Relaxed surfaces of Hf9Ta7N24 (Pm)

Miller indices refer to the conventional cell with roughly a = 8.4 Å, b = 6.2 Å, c = 8.4 Å, beta = 90.0°. A slab's termination, or an adsorbate's site, needn't be the most stable one. Unless it was free, the lattice is the bulk crystal's, which may come from another functional.

A (001) slab (18 Hf, 48 N and 14 Ta atoms), relaxed in r2SCAN with the first 36 atoms held:
80
Lattice="6.1843 0 0 0 8.2126 0 0 0 30.9651" pbc="T T F"
N 0 6.618 12.101
N 3.092 6.621 12.069
N 1.537 2.477 12.246
N 4.648 2.477 12.246
Hf 0 4.109 12.661
Hf 3.092 4.094 12.654
N 0 0.497 13.316
N 3.092 0.491 13.305
N 1.558 5.197 13.885
N 4.626 5.197 13.885
Ta 0 6.7 14.146
Ta 3.092 6.699 14.118
Ta 1.547 1.5 14.344
Ta 4.638 1.5 14.344
N 0 3.001 14.567
N 3.092 2.989 14.567
N 1.552 7.714 15.162
N 4.632 7.714 15.162
Hf 1.539 4.105 15.803
Hf 4.645 4.105 15.803
N 0 5.686 16.139
N 3.092 5.704 16.223
N 1.542 1.596 16.394
N 4.642 1.596 16.394
Hf 0 8.199 16.815
Hf 3.092 8.196 16.813
N 0 3.57 17.443
N 3.092 3.607 17.436
N 1.58 7.142 18.038
N 4.604 7.142 18.038
Hf 0 5.618 18.314
Ta 3.092 5.612 18.291
Ta 1.545 2.61 18.488
Ta 4.639 2.61 18.488
N 0 1.094 18.725
N 3.092 1.119 18.725
N 0 3.831 6.225
Hf 1.474 3.508 7.427
Hf 4.71 3.508 7.427
N 3.092 5.057 7.675
N 1.551 1.43 7.902
N 4.634 1.43 7.902
Hf 0 0.248 8.56
Hf 3.092 0.224 8.566
N 0 3.681 8.989
N 3.092 3.371 9.241
N 1.558 6.983 9.362
N 4.627 6.983 9.362
Ta 3.092 5.464 9.633
Hf 0 5.695 10.141
Ta 1.551 2.614 10.291
Ta 4.633 2.614 10.291
N 0 1.089 10.407
N 3.092 1.022 10.457
N 1.61 4.57 10.974
N 4.574 4.57 10.974
Hf 1.57 8.19 11.716
Hf 4.614 8.19 11.716
N 1.585 4.563 19.336
N 4.599 4.563 19.336
Hf 1.611 0.02 19.885
Hf 4.573 0.02 19.885
N 3.092 6.531 20.335
N 1.576 2.43 20.641
N 4.608 2.43 20.641
N 0 6.948 20.604
Hf 3.092 4.126 21.005
N 0 0.116 21.303
N 3.092 0.398 21.436
Hf 0 3.84 21.409
N 1.535 5.143 22.228
N 4.649 5.143 22.228
Ta 3.092 6.725 22.375
Ta 1.626 1.376 22.586
Ta 4.558 1.376 22.586
Ta 0 6.646 22.593
N 0 2.433 22.956
N 3.092 2.344 23.308
N 1.564 7.664 23.36
N 4.62 7.664 23.36

A (110) slab (27 Hf, 72 N and 21 Ta atoms), relaxed in r2SCAN with the first 52 atoms held:
120
Lattice="8.3032 0 0 0.0022 10.2806 0 0 0 29.9299" pbc="T T F"
Hf 1.577 1.892 11.867
Hf 5.725 7.045 11.885
N 5.083 2.302 12.184
N 6.06 4.855 12.163
Hf 8.235 4.91 12.204
N 0.342 0.083 12.44
N 7.959 2.741 12.549
N 3.225 0.586 12.819
Ta 0.107 8.242 12.779
N 2.168 8.344 12.867
Hf 6.733 0.991 13.124
Hf 2.583 6.116 13.113
N 7.365 6.546 13.436
Ta 4.266 9.13 13.446
N 6.316 9.05 13.391
N 3.806 4.309 13.703
N 4.489 7.001 13.779
Ta 4.039 2.187 14.024
N 1.99 2.25 14.072
N 0.965 4.783 14.099
Hf 1.577 0.032 14.337
Hf 5.725 5.193 14.344
N 5.083 0.45 14.644
N 6.144 2.982 14.623
Ta 8.212 3.054 14.677
N 0.344 8.524 14.925
N 7.959 0.923 14.965
Ta 0.107 6.383 15.248
N 2.168 6.495 15.322
N 3.239 9.002 15.285
Hf 2.576 4.268 15.592
Hf 6.738 9.409 15.592
N 7.357 4.656 15.884
N 6.316 7.195 15.855
Ta 4.266 7.269 15.917
N 3.806 2.464 16.153
N 4.489 5.15 16.256
Ta 4.067 0.326 16.494
N 2.022 0.392 16.543
N 0.965 2.976 16.499
Hf 5.725 3.324 16.825
Hf 1.579 8.452 16.807
N 6.06 1.135 17.103
Hf 8.235 1.189 17.144
N 5.085 8.863 17.124
N 0.344 6.644 17.38
N 7.961 9.302 17.49
Ta 0.107 4.522 17.72
N 2.168 4.624 17.807
N 3.227 7.146 17.759
Hf 2.583 2.396 18.053
Hf 6.736 7.551 18.064
N 1.403 0.752 7.307
N 0.314 3.609 7.651
Ta 8.156 1.68 7.936
N 6.209 2.523 7.925
N 3.353 4.154 7.918
Hf 6.887 4.566 8.286
Hf 2.578 9.761 8.309
Ta 4.384 2.657 8.568
N 6.615 6.678 8.625
N 7.25 10.155 8.578
N 3.856 7.873 8.653
N 4.38 0.397 8.857
Ta 3.801 5.914 8.994
N 1.037 8.448 9.142
N 1.928 6.003 9.232
Hf 1.551 3.869 9.265
Hf 5.658 8.925 9.289
Ta 0.003 6.872 9.673
N 5.222 4.077 9.755
N 0.313 1.903 9.912
N 7.95 4.642 10.05
Ta 0.087 10.048 10.224
N 3.222 2.438 10.284
N 2.17 10.197 10.391
Hf 2.583 7.976 10.704
Hf 6.765 2.825 10.775
Ta 4.228 0.697 10.937
N 6.305 0.666 10.887
N 7.272 8.237 10.872
N 3.893 6.155 11.085
N 4.524 8.851 11.262
Ta 4.064 4.043 11.534
N 2.048 4.121 11.635
N 0.977 6.703 11.589
N 6.283 5.348 18.319
N 7.329 2.849 18.371
Ta 4.289 5.404 18.421
N 3.743 0.586 18.65
N 4.446 3.242 18.787
Ta 3.989 8.793 18.927
N 1.927 8.833 18.986
N 1.031 1.233 19.104
Hf 5.696 1.405 19.139
Hf 1.603 6.651 19.259
N 6.093 9.499 19.558
N 5.022 6.972 19.73
Ta 8.218 9.662 19.707
N 0.38 4.822 19.851
N 7.957 7.555 20.019
Ta 8.237 2.583 20.257
N 3.239 5.089 20.306
Hf 2.49 0.568 20.654
Hf 6.915 5.605 20.65
N 7.158 1.052 20.754
Ta 4.43 3.386 20.861
N 6.288 3.6 20.874
N 3.765 9.16 20.967
N 4.37 1.472 21.278
N 1.611 2.712 21.331
N 0.851 9.693 21.438
N 2.069 7.028 21.468
Ta 4.204 7.275 21.506
Hf 5.608 9.948 21.561
Hf 1.54 4.831 21.665
N 3.824 5.16 21.709
Hf 0.311 7.742 22
N 8.081 5.747 22.327
N 5.736 8.034 22.381

A (001) slab (36 Hf, 96 N and 28 Ta atoms), relaxed in r2SCAN with the first 76 atoms held:
160
Lattice="6.1843 0 0 0 16.4252 0 0 0 31.6088" pbc="T T F"
N 0 0.497 12.306
N 3.092 0.491 12.295
N 0 8.709 12.306
N 3.092 8.703 12.295
N 1.558 5.197 12.875
N 4.626 5.197 12.875
N 1.558 13.41 12.875
N 4.626 13.41 12.875
Ta 0 6.7 13.137
Ta 3.092 6.699 13.108
Ta 0 14.913 13.137
Ta 3.092 14.911 13.108
Ta 1.547 1.5 13.334
Ta 4.638 1.5 13.334
Ta 1.547 9.713 13.334
Ta 4.638 9.713 13.334
N 0 3.001 13.558
N 3.092 2.989 13.557
N 0 11.213 13.558
N 3.092 11.202 13.557
N 1.552 7.714 14.152
N 4.632 7.714 14.152
N 1.552 15.926 14.152
N 4.632 15.926 14.152
Hf 1.539 4.105 14.794
Hf 4.645 4.105 14.794
Hf 1.539 12.318 14.794
Hf 4.645 12.318 14.794
N 0 5.686 15.129
N 0 13.899 15.129
N 3.092 5.704 15.213
N 3.092 13.916 15.213
N 1.542 1.596 15.384
N 4.642 1.596 15.384
N 1.542 9.809 15.384
N 4.642 9.809 15.384
Hf 0 8.199 15.806
Hf 3.092 8.196 15.803
Hf 0 16.411 15.806
Hf 3.092 16.408 15.803
N 0 3.57 16.433
N 3.092 3.607 16.426
N 0 11.783 16.433
N 3.092 11.819 16.426
N 1.58 7.142 17.028
N 4.604 7.142 17.028
N 1.58 15.355 17.028
N 4.604 15.355 17.028
Hf 0 5.618 17.304
Ta 3.092 5.612 17.281
Hf 0 13.831 17.304
Ta 3.092 13.825 17.281
Ta 1.545 2.61 17.478
Ta 4.639 2.61 17.478
Ta 1.545 10.822 17.478
Ta 4.639 10.822 17.478
N 0 1.094 17.715
N 3.092 1.119 17.715
N 0 9.306 17.715
N 3.092 9.331 17.715
N 1.59 4.579 18.337
N 4.594 4.579 18.337
N 1.59 12.792 18.337
N 4.594 12.792 18.337
Hf 1.546 0.019 18.95
Hf 4.638 0.019 18.95
Hf 1.546 8.231 18.95
Hf 4.638 8.231 18.95
N 0 6.616 19.395
N 3.092 6.619 19.363
N 0 14.829 19.395
N 3.092 14.831 19.363
N 1.537 2.475 19.54
N 4.648 2.475 19.54
N 1.537 10.687 19.54
N 4.648 10.687 19.54
Hf 3.092 8.035 7.687
Hf 0 16.26 7.722
N 0 3.493 8.212
N 0 11.806 8.244
N 3.092 11.833 8.24
N 3.092 3.715 8.25
N 1.698 6.834 8.325
N 4.486 6.834 8.325
N 1.474 15.081 8.327
N 4.71 15.081 8.327
Hf 0 5.684 9.039
Ta 3.092 13.902 9.12
Ta 1.591 2.761 9.209
Ta 4.593 2.761 9.209
Ta 3.092 5.524 9.226
N 3.092 9.262 9.237
Ta 1.516 10.969 9.208
Ta 4.668 10.969 9.208
Hf 0 13.729 9.178
N 0 1.018 9.29
N 3.092 1.194 9.336
N 0 9.342 9.376
N 1.524 4.615 10.144
N 4.66 4.615 10.144
N 1.614 12.828 10.143
N 4.57 12.828 10.143
Hf 1.566 0.107 10.631
Hf 4.618 0.107 10.631
Hf 1.504 8.32 10.631
Hf 4.68 8.32 10.631
N 0 6.727 10.916
N 3.092 14.934 10.868
N 3.092 6.661 10.992
N 0 14.889 11.032
N 1.529 2.441 11.23
N 4.655 2.441 11.23
N 1.555 10.651 11.227
N 4.629 10.651 11.227
Hf 3.092 4.043 11.749
Hf 0 4.063 11.689
Hf 3.092 12.242 11.702
Hf 0 12.279 11.736
Hf 0 4.157 19.906
Hf 3.092 4.225 19.912
Hf 3.092 12.347 19.903
Hf 0 12.456 19.913
N 3.092 0.532 20.502
N 0 8.742 20.51
N 0 0.512 20.575
N 3.092 8.722 20.572
N 1.518 5.239 21.178
N 4.666 5.239 21.178
N 1.578 13.45 21.177
N 4.606 13.45 21.177
Ta 0 6.795 21.29
Ta 3.092 15.001 21.264
Ta 1.542 1.578 21.438
Ta 4.642 1.578 21.438
Ta 1.548 9.788 21.443
Ta 4.636 9.788 21.443
Ta 3.092 6.834 21.521
Ta 0 15.052 21.531
N 0 2.855 22.19
N 3.092 11.062 22.194
N 3.092 2.84 22.256
N 0 11.053 22.255
N 1.442 7.972 22.562
N 4.742 7.972 22.562
N 1.652 16.178 22.552
N 4.532 16.178 22.552
Hf 1.566 4.399 23.002
Hf 4.618 4.399 23.002
Hf 1.527 12.612 23.002
Hf 4.657 12.612 23.002
N 3.092 5.599 23.414
N 0 13.81 23.417
N 0 5.585 23.729
N 3.092 13.789 23.738
Hf 0 7.598 23.994
Hf 3.092 15.804 23.982
N 2.51 0.711 25.785
N 3.674 0.711 25.785
N 0.582 8.9 25.817
N 5.602 8.9 25.817

A (001) slab (36 Hf, 96 N and 28 Ta atoms), relaxed in RPBE with the first 96 atoms held:
160
Lattice="8.311 0 0 0 12.488 0 0 0 31.7816" pbc="T T F"
N 6.705 0 11.13
N 6.708 3.122 11.096
N 6.705 6.244 11.13
N 6.708 9.366 11.096
N 2.513 1.552 11.273
N 2.513 4.692 11.273
N 2.513 7.796 11.273
N 2.513 10.936 11.273
Hf 4.161 0 11.696
Hf 4.145 3.122 11.688
Hf 4.161 6.244 11.696
Hf 4.145 9.366 11.688
N 0.501 3.122 12.342
N 0.501 9.366 12.342
N 0.508 0 12.354
N 0.508 6.244 12.354
N 5.264 1.574 12.93
N 5.264 4.67 12.93
N 5.264 7.818 12.93
N 5.264 10.914 12.93
Ta 6.784 0 13.189
Ta 6.783 3.122 13.158
Ta 6.784 6.244 13.189
Ta 6.783 9.366 13.158
Ta 1.517 1.562 13.4
Ta 1.517 4.682 13.4
Ta 1.517 7.806 13.4
Ta 1.517 10.926 13.4
N 3.035 0 13.62
N 3.024 3.122 13.619
N 3.035 6.244 13.62
N 3.024 9.366 13.619
N 7.804 1.567 14.223
N 7.804 4.677 14.223
N 7.804 7.811 14.223
N 7.804 10.921 14.223
Hf 4.154 1.554 14.867
Hf 4.154 4.69 14.867
Hf 4.154 7.798 14.867
Hf 4.154 10.934 14.867
N 5.75 0 15.207
N 5.75 6.244 15.207
N 5.767 3.122 15.297
N 5.767 9.366 15.297
N 1.612 1.557 15.464
N 1.612 4.687 15.464
N 1.612 7.801 15.464
N 1.612 10.931 15.464
Hf 8.3 0 15.892
Hf 8.293 3.122 15.89
Hf 8.3 6.244 15.892
Hf 8.293 9.366 15.89
N 3.61 0 16.522
N 3.648 3.122 16.517
N 3.61 6.244 16.522
N 3.648 9.366 16.517
N 7.229 1.595 17.126
N 7.229 4.648 17.126
N 7.229 7.839 17.126
N 7.229 10.892 17.126
Hf 5.685 0 17.401
Ta 5.679 3.122 17.378
Hf 5.685 6.244 17.401
Ta 5.679 9.366 17.378
Ta 2.646 1.56 17.588
Ta 2.646 4.684 17.588
Ta 2.646 7.804 17.588
Ta 2.646 10.928 17.588
N 1.112 0 17.821
N 1.136 3.122 17.821
N 1.112 6.244 17.821
N 1.136 9.366 17.821
N 4.64 1.606 18.452
N 4.64 4.638 18.452
N 4.64 7.85 18.452
N 4.64 10.882 18.452
Hf 0.024 1.561 19.067
Hf 0.024 4.683 19.067
Hf 0.024 7.805 19.067
Hf 0.024 10.927 19.067
N 6.704 0 19.52
N 6.707 3.122 19.487
N 6.704 6.244 19.52
N 6.707 9.366 19.487
N 2.512 1.552 19.663
N 2.512 4.692 19.663
N 2.512 7.796 19.663
N 2.512 10.936 19.663
Hf 4.16 0 20.086
Hf 4.144 3.122 20.078
Hf 4.16 6.244 20.086
Hf 4.144 9.366 20.078
N 0.507 0 20.744
N 0.5 3.122 20.732
N 0.507 6.244 20.744
N 0.5 9.366 20.732
Hf 8.081 3.122 7.71
Hf 8.081 9.366 7.71
N 3.579 3.122 8.218
N 3.579 9.366 8.218
N 3.666 0 8.267
N 6.849 1.711 8.295
N 6.849 4.533 8.295
N 3.666 6.244 8.267
N 6.849 7.955 8.295
N 6.849 10.777 8.295
Hf 5.743 0 9.058
Ta 5.435 3.122 9.103
Hf 5.743 6.244 9.058
Ta 5.435 9.366 9.103
Ta 2.725 1.493 9.251
N 1.007 3.122 9.292
Ta 2.725 4.751 9.251
Ta 2.725 7.737 9.251
N 1.007 9.366 9.292
Ta 2.725 10.995 9.251
N 1.123 0 9.401
N 1.123 6.244 9.401
N 4.664 1.572 10.133
N 4.664 4.672 10.133
N 4.664 7.816 10.133
N 4.664 10.916 10.133
Hf 0.062 1.537 10.725
Hf 0.062 4.707 10.725
Hf 0.062 7.781 10.725
Hf 0.062 10.951 10.725
N 5.273 1.536 21.336
N 5.273 4.708 21.336
N 5.273 7.78 21.336
N 5.273 10.952 21.336
Ta 6.842 0 21.435
Ta 6.842 6.244 21.435
Ta 1.537 1.559 21.638
Ta 6.877 3.122 21.642
Ta 1.537 4.685 21.638
Ta 1.537 7.803 21.638
Ta 6.877 9.366 21.642
Ta 1.537 10.929 21.638
N 2.834 0 22.388
N 2.844 3.122 22.426
N 2.834 6.244 22.388
N 2.844 9.366 22.426
N 8.028 1.462 22.759
N 8.028 4.781 22.759
N 8.028 7.706 22.759
N 8.028 11.025 22.759
Hf 4.428 1.586 23.183
Hf 4.428 4.658 23.183
Hf 4.428 7.83 23.183
Hf 4.428 10.902 23.183
N 5.621 3.122 23.623
N 5.621 9.366 23.623
N 5.591 0 23.967
N 5.591 6.244 23.967
Hf 7.617 0 24.193
Hf 7.617 6.244 24.193
N 0.543 0.587 26.12
N 0.543 5.657 26.12
N 0.543 6.831 26.12
N 0.543 11.901 26.12

A (001) slab (36 Hf, 96 N and 28 Ta atoms), relaxed in RPBE with the first 82 atoms held:
160
Lattice="8.311 0 0 0 12.488 0 0 0 31.7816" pbc="T T F"
Hf 8.081 3.122 6.46
Hf 8.081 9.366 6.46
N 3.666 0 7.017
N 6.849 1.711 7.045
N 3.579 3.122 6.968
N 6.849 4.533 7.045
N 3.666 6.244 7.017
N 6.849 7.955 7.045
N 3.579 9.366 6.968
N 6.849 10.777 7.045
Hf 5.743 0 7.808
Hf 5.743 6.244 7.808
Ta 5.435 3.122 7.853
Ta 5.435 9.366 7.853
Ta 2.725 1.493 8.001
N 1.007 3.122 8.042
Ta 2.725 4.751 8.001
Ta 2.725 7.737 8.001
N 1.007 9.366 8.042
Ta 2.725 10.995 8.001
N 1.123 0 8.151
N 1.123 6.244 8.151
N 4.664 1.572 8.883
N 4.664 4.672 8.883
N 4.664 7.816 8.883
N 4.664 10.916 8.883
Hf 0.062 1.537 9.475
Hf 0.062 4.707 9.475
Hf 0.062 7.781 9.475
Hf 0.062 10.951 9.475
N 6.708 3.122 9.846
N 6.708 9.366 9.846
N 6.705 0 9.88
N 6.705 6.244 9.88
N 2.513 1.552 10.023
N 2.513 4.692 10.023
N 2.513 7.796 10.023
N 2.513 10.936 10.023
Hf 4.161 0 10.446
Hf 4.145 3.122 10.438
Hf 4.161 6.244 10.446
Hf 4.145 9.366 10.438
N 0.508 0 11.104
N 0.501 3.122 11.092
N 0.508 6.244 11.104
N 0.501 9.366 11.092
N 5.264 1.574 11.68
N 5.264 4.67 11.68
N 5.264 7.818 11.68
N 5.264 10.914 11.68
Ta 6.784 0 11.939
Ta 6.783 3.122 11.908
Ta 6.784 6.244 11.939
Ta 6.783 9.366 11.908
Ta 1.517 1.562 12.15
Ta 1.517 4.682 12.15
Ta 1.517 7.806 12.15
Ta 1.517 10.926 12.15
N 3.035 0 12.37
N 3.024 3.122 12.369
N 3.035 6.244 12.37
N 3.024 9.366 12.369
N 7.804 1.567 12.973
N 7.804 4.677 12.973
N 7.804 7.811 12.973
N 7.804 10.921 12.973
Hf 4.154 1.554 13.617
Hf 4.154 4.69 13.617
Hf 4.154 7.798 13.617
Hf 4.154 10.934 13.617
N 5.75 0 13.957
N 5.767 3.122 14.047
N 5.75 6.244 13.957
N 5.767 9.366 14.047
N 1.612 1.557 14.214
N 1.612 4.687 14.214
N 1.612 7.801 14.214
N 1.612 10.931 14.214
Hf 8.3 0 14.642
Hf 8.293 3.122 14.64
Hf 8.3 6.244 14.642
Hf 8.293 9.366 14.64
N 3.594 0 15.243
N 3.594 6.244 15.243
N 3.642 3.122 15.25
N 3.642 9.366 15.25
N 7.178 1.61 15.896
N 7.178 4.634 15.896
N 7.178 7.854 15.896
N 7.178 10.878 15.896
Hf 5.641 0 16.093
Ta 5.666 3.122 16.058
Hf 5.641 6.244 16.093
Ta 5.666 9.366 16.058
Ta 2.595 1.551 16.277
Ta 2.595 4.693 16.277
Ta 2.595 7.795 16.277
Ta 2.595 10.937 16.277
N 1.131 0 16.612
N 1.151 3.122 16.636
N 1.131 6.244 16.612
N 1.151 9.366 16.636
N 4.546 1.61 17.204
N 4.546 4.634 17.204
N 4.546 7.854 17.204
N 4.546 10.878 17.204
Hf 8.239 1.579 17.795
Hf 8.239 4.665 17.795
Hf 8.239 7.823 17.795
Hf 8.239 10.909 17.795
N 6.605 0 18.18
N 6.605 6.244 18.18
N 6.632 3.122 18.395
N 6.632 9.366 18.395
N 2.539 1.563 18.643
N 2.539 4.681 18.643
N 2.539 7.807 18.643
N 2.539 10.925 18.643
Hf 4.136 0 18.787
Hf 4.231 3.122 18.814
Hf 4.136 6.244 18.787
Hf 4.231 9.366 18.814
N 0.458 0 19.395
N 0.458 6.244 19.395
N 0.468 3.122 19.52
N 0.468 9.366 19.52
Ta 6.797 0 20.122
N 5.239 1.502 20.119
N 5.239 4.742 20.119
Ta 6.797 6.244 20.122
N 5.239 7.746 20.119
N 5.239 10.985 20.119
Ta 1.543 1.562 20.39
Ta 1.543 4.682 20.39
Ta 1.543 7.806 20.39
Ta 1.543 10.926 20.39
Ta 6.856 3.122 20.503
Ta 6.856 9.366 20.503
N 2.724 0 21.291
N 2.777 3.122 21.294
N 2.724 6.244 21.291
N 2.777 9.366 21.294
N 7.893 1.441 21.481
N 7.893 4.803 21.481
N 7.893 7.685 21.481
N 7.893 11.047 21.481
Hf 4.368 1.58 21.967
Hf 4.368 4.664 21.967
Hf 4.368 7.824 21.967
Hf 4.368 10.908 21.967
N 5.573 3.122 22.396
N 5.573 9.366 22.396
N 5.48 0 22.83
N 5.48 6.244 22.83
Hf 7.502 0 22.928
Hf 7.502 6.244 22.928
N 0.474 0.583 24.873
N 0.474 5.661 24.873
N 0.474 6.827 24.873
N 0.474 11.905 24.873

A (001) slab with O added as an adsorbate (36 Hf, 96 N, 1 O and 28 Ta atoms), relaxed in RPBE with the first 82 atoms held:
161
Lattice="8.311 0 0 0 12.488 0 0 0 31.7816" pbc="T T F"
N 0.543 0.587 4.411
N 0.543 5.657 4.411
N 0.543 6.831 4.411
N 0.543 11.901 4.411
Hf 7.617 0 6.339
Hf 7.617 6.244 6.339
N 5.591 0 6.565
N 5.591 6.244 6.565
N 5.621 3.122 6.908
N 5.621 9.366 6.908
Hf 4.428 1.586 7.349
Hf 4.428 4.658 7.349
Hf 4.428 7.83 7.349
Hf 4.428 10.902 7.349
N 8.028 1.462 7.772
N 8.028 4.781 7.772
N 8.028 7.706 7.772
N 8.028 11.025 7.772
N 2.834 0 8.144
N 2.844 3.122 8.105
N 2.834 6.244 8.144
N 2.844 9.366 8.105
Ta 1.537 1.559 8.893
Ta 6.877 3.122 8.89
Ta 1.537 4.685 8.893
Ta 1.537 7.803 8.893
Ta 6.877 9.366 8.89
Ta 1.537 10.929 8.893
Ta 6.842 0 9.097
Ta 6.842 6.244 9.097
N 5.273 1.536 9.196
N 5.273 4.708 9.196
N 5.273 7.78 9.196
N 5.273 10.952 9.196
N 0.507 0 9.788
N 0.5 3.122 9.8
N 0.507 6.244 9.788
N 0.5 9.366 9.8
Hf 4.16 0 10.445
Hf 4.16 6.244 10.445
Hf 4.144 3.122 10.454
Hf 4.144 9.366 10.454
N 2.512 1.552 10.869
N 2.512 4.692 10.869
N 2.512 7.796 10.869
N 2.512 10.936 10.869
N 6.704 0 11.012
N 6.707 3.122 11.045
N 6.704 6.244 11.012
N 6.707 9.366 11.045
Hf 0.024 1.561 11.464
Hf 0.024 4.683 11.464
Hf 0.024 7.805 11.464
Hf 0.024 10.927 11.464
N 4.64 1.606 12.08
N 4.64 4.638 12.08
N 4.64 7.85 12.08
N 4.64 10.882 12.08
N 1.112 0 12.711
N 1.136 3.122 12.71
N 1.112 6.244 12.711
N 1.136 9.366 12.71
Ta 2.646 1.56 12.944
Ta 2.646 4.684 12.944
Ta 2.646 7.804 12.944
Ta 2.646 10.928 12.944
Hf 5.685 0 13.131
Hf 5.685 6.244 13.131
Ta 5.679 3.122 13.154
Ta 5.679 9.366 13.154
N 7.229 1.595 13.405
N 7.229 4.648 13.405
N 7.229 7.839 13.405
N 7.229 10.892 13.405
N 3.61 0 14.01
N 3.648 3.122 14.015
N 3.61 6.244 14.01
N 3.648 9.366 14.015
Hf 8.3 0 14.64
Hf 8.293 3.122 14.642
Hf 8.3 6.244 14.64
Hf 8.293 9.366 14.642
N 1.608 1.564 15.007
N 1.617 4.688 15.023
N 1.61 7.792 15.009
N 1.62 10.93 14.974
N 5.793 3.126 15.208
N 5.787 9.366 15.201
N 5.789 0.003 15.308
N 5.797 6.237 15.309
Hf 4.197 1.548 15.656
Hf 4.192 4.694 15.654
Hf 4.192 7.796 15.653
Hf 4.196 10.939 15.65
N 7.821 1.575 16.307
N 7.828 4.668 16.311
N 7.825 7.817 16.31
N 7.821 10.918 16.322
N 3.039 0.028 16.826
N 3.036 9.338 16.807
N 3.026 3.124 16.852
N 3.041 6.238 16.877
Ta 1.526 1.557 17.081
Ta 1.53 4.684 17.096
Ta 1.528 7.807 17.091
Ta 1.539 10.929 17.075
Ta 6.82 6.253 17.344
Ta 6.802 3.118 17.408
Ta 6.789 9.37 17.445
Ta 6.805 12.484 17.376
N 5.311 1.564 17.622
N 5.312 4.677 17.612
N 5.315 7.808 17.609
N 5.308 10.935 17.627
N 0.517 0.026 18.141
N 0.501 3.123 18.201
N 0.507 6.237 18.155
N 0.508 9.345 18.178
Hf 4.048 3.105 18.749
Hf 4.15 6.263 18.783
Hf 3.974 9.414 18.777
Hf 4.023 12.443 18.823
N 2.472 10.912 18.972
N 2.477 1.584 19.247
N 2.487 4.663 19.231
N 2.481 7.826 19.228
N 6.771 3.119 19.516
N 6.808 9.375 19.508
N 6.94 0.004 19.576
N 6.851 6.258 19.569
Hf 0.183 1.549 19.865
Hf 0.145 4.733 19.865
Hf 0.166 7.784 19.87
Hf 0.333 10.949 19.86
N 4.68 1.519 20.35
N 4.69 4.704 20.325
N 4.684 7.833 20.324
N 4.676 10.976 20.363
N 1.195 6.224 21.108
N 1.088 9.334 21.237
N 1.327 12.459 21.166
N 1.083 3.133 21.291
Ta 5.574 3.143 21.286
Ta 2.818 4.758 21.277
Ta 2.858 7.797 21.319
Ta 5.579 9.415 21.305
Ta 2.881 1.484 21.359
Hf 5.83 12.464 21.429
Hf 5.828 6.309 21.491
N 6.934 1.732 22.172
N 3.669 3.141 22.247
N 6.889 4.533 22.215
N 6.919 10.811 22.166
Ta 2.575 11.037 22.2
N 3.703 6.263 22.267
N 6.866 7.993 22.263
N 3.713 9.332 22.325
N 3.737 0.089 22.531
Hf 8.117 3.13 22.843
Hf 8.189 9.492 22.881
O 1.46 10.652 23.682
